Relaxed surfaces of AcIr2Zn4 (P42/mnm)

Miller indices refer to the conventional cell with roughly a = 7.9 Å, c = 4.1 Å. A slab's termination, or an adsorbate's site, needn't be the most stable one. Unless it was free, the lattice is the bulk crystal's, which may come from another functional.

A (100) slab (8 Ac, 16 Ir and 32 Zn atoms), relaxed in r2SCAN:
56
Lattice="7.8261 0 0 0 8.1059 0 0 0 31.4523" pbc="T T F"
Ac 0.299 0 8.118
Zn 4.785 2.051 8.848
Zn 4.785 6.055 8.848
Zn 3.434 0 9.088
Zn 3.219 4.053 9.086
Ir 1.937 1.936 9.63
Ir 1.937 6.17 9.63
Ir 5.87 0 9.959
Ir 5.645 4.053 10.127
Zn 7.272 2.119 10.43
Zn 7.272 5.986 10.43
Zn 1.213 4.053 10.962
Zn 1.321 0 11.188
Ac 3.997 2.05 11.907
Ac 3.997 6.056 11.907
Zn 6.733 0 12.44
Zn 6.764 4.053 12.476
Zn 0.712 2.015 12.958
Zn 0.712 6.09 12.958
Ir 2.22 4.053 13.446
Ir 2.252 0 13.564
Ir 6.172 2.018 14.025
Ir 6.172 6.088 14.025
Zn 4.632 0 14.587
Zn 4.619 4.053 14.587
Zn 2.73 2.057 15.054
Zn 2.73 6.048 15.054
Ac 0.003 0 15.728
Ac 7.824 4.053 15.724
Zn 5.096 1.996 16.398
Zn 5.096 6.11 16.398
Zn 3.208 0 16.865
Zn 3.194 4.053 16.865
Ir 1.654 2.035 17.427
Ir 1.654 6.071 17.427
Ir 5.574 4.053 17.889
Ir 5.606 0 18.007
Zn 7.114 2.038 18.494
Zn 7.114 6.068 18.494
Zn 1.063 0 18.976
Zn 1.093 4.053 19.012
Ac 3.829 2.003 19.546
Ac 3.829 6.103 19.546
Zn 6.506 4.053 20.264
Zn 6.613 0 20.49
Zn 0.554 1.934 21.022
Zn 0.554 6.172 21.022
Ir 2.182 0 21.325
Ir 1.956 4.053 21.493
Ir 5.889 2.117 21.822
Ir 5.889 5.988 21.822
Zn 4.608 0 22.366
Zn 4.393 4.053 22.365
Zn 3.041 2.002 22.604
Zn 3.041 6.104 22.604
Ac 7.527 4.053 23.334

A (100) slab (4 Ac, 8 Ir and 16 Zn atoms), relaxed in r2SCAN with the first 12 atoms held:
28
Lattice="4.0529 0 0 0 7.8261 0 0 0 30.7634" pbc="T T F"
Zn 0 3.224 12.297
Ir 2.026 1.691 12.815
Ir 0 5.604 13.346
Zn 2.026 7.137 13.864
Zn 0 1.173 14.348
Ac 2.026 3.913 15.037
Zn 0 6.653 15.726
Zn 2.026 0.689 16.21
Ir 0 2.222 16.728
Ir 2.026 6.135 17.26
Zn 0 4.602 17.777
Zn 2.026 2.74 18.261
Zn 0 6.772 8.198
Zn 2.026 0.414 8.475
Ir 0 1.756 8.951
Zn 0 4.255 9.373
Ir 2.026 5.802 9.407
Zn 2.026 2.624 10.305
Ac 0 7.717 11.186
Zn 2.026 4.943 11.799
Ac 0 0.005 18.877
Zn 2.026 5.117 19.633
Zn 0 3.22 20.099
Ir 2.026 1.71 20.723
Ir 0 5.609 21.253
Zn 2.026 7.119 21.725
Zn 0 0.786 21.978
Ac 2.026 3.947 22.623

A (110) slab (4 Ac, 8 Ir and 16 Zn atoms), relaxed in r2SCAN:
28
Lattice="4.0529 0 0 0 11.0678 0 0 0 27.5523" pbc="T T F"
Zn 2.026 1.489 8.413
Zn 2.026 9.579 8.413
Ir 0 0 8.727
Zn 0 2.394 9.598
Zn 0 8.674 9.598
Ac 0 5.534 10.835
Ir 2.026 3.15 10.889
Ir 2.026 7.918 10.889
Ac 2.026 0 11.205
Zn 0 2.465 12.464
Zn 0 8.603 12.464
Zn 2.026 4.115 13.256
Zn 2.026 6.953 13.256
Ir 0 0 13.499
Ir 0 5.534 14.053
Zn 2.026 1.419 14.296
Zn 2.026 9.649 14.296
Zn 0 3.069 15.089
Zn 0 7.998 15.089
Ac 2.026 5.534 16.348
Ac 0 0 16.718
Ir 2.026 2.384 16.664
Ir 2.026 8.684 16.664
Zn 0 3.14 17.955
Zn 0 7.928 17.955
Ir 0 5.534 18.825
Zn 2.026 4.045 19.139
Zn 2.026 7.023 19.139

A (211) slab (8 Ac, 16 Ir and 32 Zn atoms), relaxed in r2SCAN:
56
Lattice="8.8133 0 0 -3.7276 10.6329 0 0 0 25.4735" pbc="T T F"
Zn 2.113 10.492 8.059
Zn 3.491 8.069 8.22
Ir 4.465 1.947 8.265
Zn 2.184 2.991 8.432
Ir 0.148 1.529 8.536
Ac -1.239 10.225 8.639
Ac 5.151 4.814 8.741
Zn 1.644 5.945 8.8
Zn -0.185 4.019 8.963
Zn -0.873 6.803 9.054
Ir 1.169 8.379 9.097
Zn 6.679 1.913 9.498
Ir 5.639 7.806 9.5
Zn 4.351 10.079 9.639
Ir 2.673 4.416 10.541
Zn 3.991 2.161 10.667
Zn 1.668 10.323 10.721
Ir 7.042 3.965 10.996
Zn 0.349 5.438 11.186
Zn -0.135 8.195 11.318
Ac 0.693 1.958 11.387
Ac 3.225 7.312 11.408
Zn -2.231 6.448 11.487
Zn -2.731 9.146 11.685
Ir 3.09 0.035 11.788
Zn 4.743 4.324 12.133
Ir 3.787 10.272 12.173
Zn 6.145 1.881 12.318
Zn 2.162 4.54 13.156
Zn 3.565 2.097 13.341
Ir 0.793 6.782 13.301
Ir 5.218 6.386 13.685
Zn -1.502 7.908 13.789
Zn -2.002 10.606 13.987
Ac -1.199 4.463 14.086
Ac 1.355 9.742 14.065
Zn 4.715 8.859 14.155
Zn 7.959 0.983 14.288
Ir 1.266 2.456 14.478
Zn 4.317 4.26 14.807
Zn 2.913 6.731 14.753
Ir 5.634 2.005 14.933
Zn 0.229 6.975 15.835
Zn 1.628 4.509 15.975
Ir -1.059 9.248 15.973
Ir 3.412 8.675 16.377
Zn -3.36 10.251 16.42
Zn -0.32 2.402 16.511
Zn 6.663 0.476 16.674
Ac 3.156 1.607 16.733
Ac 5.82 6.829 16.834
Ir -0.654 4.892 16.938
Zn 6.124 3.43 17.042
Ir 3.843 4.474 17.208
Zn 1.089 8.985 17.254
Zn 2.467 6.562 17.415

A (111) slab (16 Ac, 32 Ir and 64 Zn atoms), relaxed in r2SCAN:
112
Lattice="8.8133 0 0 -3.7276 17.228 0 0 0 28.8791" pbc="T T F"
Ac -3.586 17.126 8.154
Zn 5.448 0.928 8.375
Zn 7.27 3.167 8.371
Zn 3.51 9.38 8.381
Zn 5.402 11.749 8.381
Zn 2.883 1.809 8.914
Zn 5.925 5.532 8.929
Zn 0.921 10.303 8.903
Zn 3.892 14.035 8.885
Ir 3.036 11.69 9.238
Ir 4.944 3.207 9.284
Ac 2.503 5.155 9.393
Ac 0.599 13.648 9.38
Ir 2.738 16.171 9.524
Ir 0.561 2.518 9.554
Ir 4.47 7.446 9.648
Ir -1.276 11.282 9.621
Ir 0.096 6.974 9.863
Ir -1.763 15.695 9.884
Zn -2.619 13.343 10.292
Zn 0.38 16.976 10.28
Zn -0.726 4.655 10.359
Zn 2.166 8.321 10.363
Zn -0.404 9.233 10.923
Zn 6.636 7.035 10.969
Zn 1.577 0.685 11.094
Ac 5.13 10.06 11.133
Zn 4.762 15.555 11.065
Ac 6.982 1.495 11.232
Zn 3.656 2.419 11.389
Zn 5.39 4.594 11.42
Zn 1.754 10.98 11.381
Zn 3.499 13.13 11.353
Zn 1.005 3.202 12.024
Zn -0.879 11.855 12.033
Zn 2.158 15.569 11.978
Zn 3.99 6.953 12.066
Ir 1.222 13.244 12.529
Ir 3.082 4.609 12.573
Ir 4.526 0.417 12.776
Ir 7.507 4.096 12.832
Ac 0.651 6.565 12.769
Ir 2.652 9.032 12.818
Ir 5.613 12.734 12.765
Ac -1.174 15.182 12.81
Ir -1.769 8.541 13.029
Ir -3.612 17.137 13.087
Zn 2.238 1.336 13.623
Zn 6.132 6.172 13.58
Zn 0.343 9.938 13.555
Zn 4.241 14.77 13.602
Zn 4.765 8.513 14.237
Zn -2.244 10.785 14.215
Zn 2.886 17.133 14.247
Zn -0.361 2.16 14.268
Ac 3.226 11.613 14.415
Ac 5.082 3.015 14.464
Zn 3.543 6.115 14.642
Zn -0.145 12.468 14.611
Zn 1.694 14.724 14.632
Zn 1.738 3.844 14.664
Zn -0.849 4.691 15.324
Zn 2.175 8.457 15.299
Zn -2.744 13.293 15.256
Zn 0.339 17.086 15.277
Ir 1.263 6.087 15.85
Ir -0.622 14.72 15.792
Ir 0.8 10.533 16.047
Ir 2.694 1.895 16.115
Ir 5.656 5.597 16.061
Ac -1.156 8.063 16.11
Ir 3.782 14.211 16.103
Ac -3.059 16.674 16.069
Ir 7.086 1.385 16.35
Ir 5.226 10.02 16.306
Zn 0.373 2.774 16.846
Zn 4.318 7.676 16.813
Zn -1.51 11.427 16.856
Zn 2.422 16.287 16.901
Zn 4.809 1.499 17.526
Zn 6.554 3.648 17.498
Zn 2.917 10.034 17.459
Zn 4.651 12.209 17.49
Ac 1.326 13.134 17.647
Ac 3.178 4.569 17.746
Zn -2.083 13.944 17.785
Zn -0.182 16.302 17.814
Zn 1.672 7.594 17.91
Zn -0.102 5.396 17.956
Zn 6.141 6.308 18.516
Zn 0.22 9.973 18.52
Zn 2.114 1.285 18.588
Zn 4.2 14.881 18.599
Ir -0.601 7.654 19.016
Ir -2.47 16.162 18.995
Ir 3.838 7.183 19.231
Ir 0.77 3.347 19.258
Ir -1.067 12.11 19.325
Ir 1.842 15.685 19.355
Ac 7.709 0.981 19.499
Ac 5.805 9.474 19.486
Ir 5.272 2.939 19.642
Ir 3.364 11.421 19.595
Zn 4.416 0.594 19.994
Zn 7.386 4.325 19.976
Zn 2.383 9.096 19.95
Zn 5.425 12.82 19.965
Zn 2.906 2.879 20.498
Zn 4.798 5.248 20.498
Zn 1.037 11.462 20.508
Zn 2.86 13.701 20.505
Ac -0.647 14.731 20.726

A (221) slab (10 Ac, 20 Ir and 40 Zn atoms), relaxed in r2SCAN with the first 26 atoms held:
70
Lattice="11.0678 0 0 5.5339 9.8147 0 0 0 26.9155" pbc="T T F"
Ac 5.534 5.021 11.328
Ir 8.677 5.021 11.328
Ir 13.459 5.021 11.328
Zn 3.109 2.529 11.383
Zn 7.959 2.529 11.383
Zn 9.617 9.735 11.61
Zn 12.518 9.735 11.61
Ir 5.534 1.999 12.16
Ac 11.068 6.695 12.47
Ir 11.068 1.575 12.781
Zn 9.617 3.654 13.33
Zn 12.518 3.654 13.33
Zn 2.425 1.045 13.558
Zn 8.643 1.045 13.558
Ac 5.534 8.368 13.613
Ir 8.677 8.368 13.613
Ir 13.459 8.368 13.613
Zn 7.959 5.877 13.668
Zn 14.177 5.877 13.668
Zn 4.083 3.268 13.896
Zn 6.984 3.268 13.896
Ir 5.534 5.346 14.445
Ac 5.534 0.227 14.756
Ir 11.068 4.922 15.066
Zn 9.617 7.001 15.616
Zn 12.518 7.001 15.616
Ac 11.068 0.123 8.042
Ir 5.534 4.66 8.43
Ac 5.534 1.65 8.939
Zn 3.999 6.617 8.857
Zn 7.069 6.617 8.857
Zn 3.138 4.06 8.968
Zn 7.93 4.06 8.968
Zn 8.624 8.986 9.097
Zn 13.511 8.986 9.097
Ir 2.329 1.612 9.151
Ir 8.739 1.612 9.151
Zn 9.648 6.525 9.484
Zn 12.488 6.525 9.484
Ir 11.068 8.559 9.825
Ac 11.068 3.312 10.201
Ir 5.534 8.052 10.309
Zn 1.422 0.267 11.107
Zn 9.646 0.267 11.107
Zn 7.895 7.515 11.321
Zn 14.241 7.515 11.321
Zn 8.674 4.339 15.753
Zn 13.462 4.339 15.753
Ir 3.222 1.896 15.937
Ir 7.846 1.896 15.937
Ac 11.068 1.921 15.912
Zn 7.863 9.256 15.881
Zn 14.273 9.256 15.881
Zn 4.128 6.653 16.169
Zn 6.939 6.653 16.169
Ir 5.534 8.681 16.84
Ac 5.534 3.776 17.151
Ir 11.068 8.162 17.395
Zn 4.123 0.375 17.755
Zn 6.945 0.375 17.755
Ir 2.988 5.247 17.945
Ir 8.08 5.247 17.945
Zn 8.551 7.748 18.057
Zn 13.584 7.748 18.057
Zn 2.365 2.794 18.225
Zn 8.702 2.794 18.225
Ac 11.068 5.251 18.303
Zn 1.509 0.239 18.352
Zn 9.559 0.239 18.352
Ir 11.068 2.183 18.825

A (201) slab (8 Ac, 16 Ir and 32 Zn atoms), relaxed in r2SCAN:
56
Lattice="7.8261 0 0 0 11.2674 0 0 0 26.7803" pbc="T T F"
Zn 4.601 10.622 8.105
Zn 5.042 2.16 8.174
Ir 5.476 4.613 8.488
Ac 3.771 7.076 8.491
Ir 2.393 9.726 8.775
Zn 2.759 0.99 8.987
Zn 3.163 3.748 9.089
Zn 7.243 6.287 9.249
Zn 6.661 9.246 9.444
Ir 6.167 0.45 9.685
Ac 7.79 2.993 9.75
Ir 1.708 5.565 10.134
Zn 1.125 8.104 10.311
Zn 0.698 10.896 10.255
Zn 4.574 2.073 10.854
Zn 5.091 4.91 10.895
Ir 5.636 7.443 10.921
Ac 3.871 10.006 11.277
Ir 2.163 1.386 11.457
Zn 2.738 3.887 11.803
Zn 3.279 6.686 11.843
Zn 6.709 0.677 12.188
Zn 7.142 9.221 12.155
Ir 6.179 3.213 12.479
Ac 0.002 5.841 12.664
Ir 1.675 8.429 12.878
Zn 0.7 2.504 13.231
Zn 1.207 10.982 13.238
Zn 4.613 4.983 13.55
Zn 5.12 7.773 13.542
Ir 5.588 10.326 13.902
Ac 3.915 1.646 14.116
Ir 2.266 4.274 14.301
Zn 2.796 6.81 14.593
Zn 3.229 9.534 14.626
Zn 7.192 0.801 14.938
Zn 6.651 3.6 14.977
Ir 6.076 6.101 15.324
Ac 7.785 8.749 15.503
Ir 1.723 0.044 15.859
Zn 1.178 2.578 15.885
Zn 0.661 5.414 15.927
Zn 4.611 7.859 16.525
Zn 5.039 10.65 16.469
Ir 5.621 1.922 16.647
Ac 3.877 4.494 17.03
Ir 2.254 7.037 17.095
Zn 2.748 9.509 17.336
Zn 3.33 1.2 17.532
Zn 7.076 3.739 17.691
Zn 6.672 6.497 17.793
Ir 6.306 9.028 18.006
Ac 7.684 0.411 18.29
Ir 1.563 2.874 18.293
Zn 1.129 5.327 18.607
Zn 0.688 8.133 18.676

A (310) slab (10 Ac, 20 Ir and 40 Zn atoms), relaxed in r2SCAN:
70
Lattice="4.0529 0 0 0 24.7484 0 0 0 27.838" pbc="T T F"
Zn 0 23.49 8.243
Ir 2.026 0.179 8.258
Zn 2.026 19.578 8.408
Ir 0 20.99 8.515
Zn 2.026 7.153 8.616
Zn 0 18.061 8.596
Ac 0 2.286 9.009
Ac 2.026 14.703 8.969
Zn 2.026 9.931 9.192
Zn 0 5.874 9.307
Ir 0 8.491 9.445
Zn 0 11.501 9.428
Zn 2.026 22.253 9.546
Ir 2.026 17.506 10.015
Ir 2.026 4.612 10.09
Zn 2.026 0.07 10.689
Ir 0 13.687 10.816
Zn 2.026 11.999 11.144
Zn 0 16.336 11.085
Ac 0 19.915 11.198
Zn 0 23.393 11.43
Zn 0 9.984 11.508
Zn 2.026 2.743 11.824
Zn 0 4.504 11.808
Ac 2.026 7.304 11.756
Ir 0 1.213 11.915
Zn 2.026 14.682 12.211
Ir 2.026 22.094 12.209
Zn 2.026 17.45 12.65
Ir 2.026 10.189 13.047
Zn 0 15.872 13.758
Ac 2.026 0 13.919
Zn 0 2.84 13.939
Zn 2.026 4.627 13.908
Ir 0 6.238 13.874
Ac 0 12.374 13.919
Zn 2.026 20.122 13.93
Zn 0 21.909 13.899
Ir 0 18.51 13.964
Zn 0 8.877 14.08
Ir 2.026 14.559 14.791
Zn 2.026 7.298 15.188
Ir 2.026 2.654 15.629
Zn 2.026 10.066 15.627
Ir 0 23.535 15.923
Zn 0 20.245 16.03
Zn 2.026 22.005 16.014
Ac 2.026 17.445 16.082
Zn 0 14.764 16.33
Zn 0 1.355 16.408
Ac 0 4.834 16.64
Zn 2.026 12.75 16.694
Zn 0 8.413 16.753
Ir 0 11.062 17.022
Zn 2.026 24.678 17.149
Ir 2.026 20.136 17.748
Ir 2.026 7.243 17.823
Zn 2.026 2.495 18.292
Zn 0 13.248 18.41
Ir 0 16.257 18.393
Zn 0 18.875 18.531
Zn 2.026 14.817 18.646
Ac 0 22.463 18.829
Ac 2.026 10.045 18.869
Zn 0 6.688 19.242
Zn 2.026 17.596 19.222
Ir 0 3.759 19.323
Zn 2.026 5.171 19.43
Zn 0 1.258 19.595
Ir 2.026 24.569 19.58
